Relaxed structures: Pm-3m TiRe(110) on Pm-3m RuAl(110)

1 cell of TiRe(110) on 1 of RuAl(110), with [001] along [001]; the film is strained by −3.8% and −3.8% in the plane and +4.2% along its normal. The learned potential PET-MAD placed the film on the substrate, for up to three pairs of terminations. DFT then relaxed up to 6 Å on each side of the interface, with the rest of the substrate held and the rest of the film rigid, and the same atoms of each slab alone.

The interface (6 Al, 6 Re, 6 Ru and 6 Ti atoms), relaxed in r2SCAN+rVV10:
24
Lattice="2.9786 0 0 0 4.2124 0 0 0 38.4" pbc="T T F"
Ru 0.003 2.103 7.155
Al 1.492 4.21 7.189
Al 1.491 2.102 9.227
Ru 0.002 4.208 9.261
Ru 0.001 2.105 11.33
Al 1.491 4.211 11.346
Al 1.491 2.105 13.437
Ru 0.001 4.211 13.433
Ru 0.001 2.106 15.541
Al 1.49 4.212 15.527
Al 1.49 2.106 17.572
Ru 0.001 0 17.749
Re 1.49 0.001 19.876
Ti 0.001 2.107 19.998
Ti 2.978 0.001 22.222
Re 1.489 2.107 22.203
Re 1.488 0.001 24.494
Ti 2.977 2.107 24.485
Ti 2.977 0.002 26.763
Re 1.489 2.107 26.755
Ti 0.003 2.107 28.983
Re 1.49 0 29.056
Re 1.491 2.105 31.198
Ti 0.002 0.001 31.294

The strained slab of Pm-3m TiRe(110) alone (6 Re and 6 Ti atoms), relaxed in r2SCAN+rVV10:
12
Lattice="2.9786 0 0 0 4.2124 0 0 0 25.6" pbc="T T F"
Re 1.488 0.001 7.146
Ti 2.978 2.107 7.174
Ti 2.977 0.001 9.406
Re 1.488 2.108 9.394
Re 1.488 0.001 11.67
Ti 2.977 2.108 11.673
Ti 2.977 0.002 13.94
Re 1.488 2.107 13.931
Re 1.49 0 16.233
Ti 0.002 2.107 16.16
Re 1.49 2.105 18.375
Ti 0.001 0.001 18.471
